Relaxed crystal structures

Bi2CoFeO6 (I4mm), relaxed in r2SCAN+U:
{"group": "I4mm", "cell": {"a": 5.262, "c": 9.549}, "sites": [["Bi", "4b", 0, 0.5, 0], ["Co", "2a", 0, 0, 0.2851], ["Fe", "2a", 0, 0, 0.7864], ["O", "2a", 0, 0, 0.1013], ["O", "2a", 0, 0, 0.5959], ["O", "8c", 0.2496, 0.2496, 0.3615]]}

Ba2CoGeO6 (P21), relaxed in r2SCAN+U:
{"group": "P2_1", "cell": {"a": 4.685, "b": 5.633, "c": 12.864, "beta": 90.1}, "sites": [["Ba", "2a", 0.2813, 0.21, 0.1121], ["Ba", "2a", 0.7721, 0.345, 0.3892], ["Co", "2a", 0.6683, 0.3305, 0.674], ["Ge", "2a", 0.1684, 0.2189, 0.8251], ["O", "2a", 0.7878, 0.2407, 0.8058], ["O", "2a", 0.2773, 0.3219, 0.6986], ["O", "2a", 0.7378, 0.631, 0.6533], ["O", "2a", 0.7397, 0.1335, 0.5727], ["O", "2a", 0.2345, 0.917, 0.8313], ["O", "2a", 0.2485, 0.4055, 0.9272]]}

Ba2CoSiO6 (P21), relaxed in r2SCAN+U:
{"group": "P2_1", "cell": {"a": 4.678, "b": 5.568, "c": 12.665, "beta": 89.89}, "sites": [["Ba", "2a", 0.2772, 0.21, 0.1069], ["Ba", "2a", 0.7709, 0.3414, 0.3854], ["Co", "2a", 0.6714, 0.3245, 0.6781], ["Si", "2a", 0.1665, 0.2182, 0.8257], ["O", "2a", 0.8134, 0.2331, 0.8076], ["O", "2a", 0.2831, 0.3085, 0.707], ["O", "2a", 0.7375, 0.6296, 0.6581], ["O", "2a", 0.7413, 0.1316, 0.5725], ["O", "2a", 0.2406, 0.938, 0.8402], ["O", "2a", 0.2472, 0.4007, 0.9188]]}

Bi2CoFeO6 (Pmn21), relaxed in r2SCAN+U:
{"group": "Pmn2_1", "cell": {"a": 5.282, "b": 5.29, "c": 9.557}, "sites": [["Bi", "2a", 0, 0.2072, 0], ["Bi", "2a", 0, 0.2805, 0.4944], ["Co", "2a", 0, 0.7335, 0.7816], ["Fe", "2a", 0, 0.7641, 0.2856], ["O", "2a", 0, 0.7369, 0.5978], ["O", "2a", 0, 0.7912, 0.0946], ["O", "4b", 0.249, 0.5119, 0.3561], ["O", "4b", 0.2493, 0.9856, 0.8586]]}

Bi2CoFeO6 (I4mm), relaxed in PBE+U:
{"group": "I4mm", "cell": {"a": 5.304, "c": 9.8}, "sites": [["Bi", "4b", 0, 0.5, 0], ["Co", "2a", 0, 0, 0.2863], ["Fe", "2a", 0, 0, 0.7878], ["O", "2a", 0, 0, 0.1057], ["O", "2a", 0, 0, 0.6011], ["O", "8c", 0.2496, 0.2496, 0.3637]]}

Pb2CoTiO6 (I4mm), relaxed in r2SCAN+U:
{"group": "I4mm", "cell": {"a": 5.333, "c": 9.409}, "sites": [["Pb", "4b", 0, 0.5, 0], ["Co", "2a", 0, 0, 0.2788], ["Ti", "2a", 0, 0, 0.7883], ["O", "2a", 0, 0, 0.0919], ["O", "2a", 0, 0, 0.602], ["O", "8c", 0.2509, 0.2509, 0.348]]}

Bi2CoFeO6 (P2/c), relaxed in r2SCAN+U:
{"group": "P2/c", "cell": {"a": 5.241, "b": 9.854, "c": 5.453, "beta": 89.31}, "sites": [["Bi", "2f", 0.5, 0.611, 0.25], ["Bi", "2f", 0.5, 0.1114, 0.25], ["Co", "2e", 0, 0.3591, 0.25], ["Fe", "2e", 0, 0.8595, 0.25], ["O", "4g", 0.2775, 0.4449, 0.1014], ["O", "4g", 0.2721, 0.0508, 0.9092], ["O", "4g", 0.1357, 0.2529, 0.5021]]}
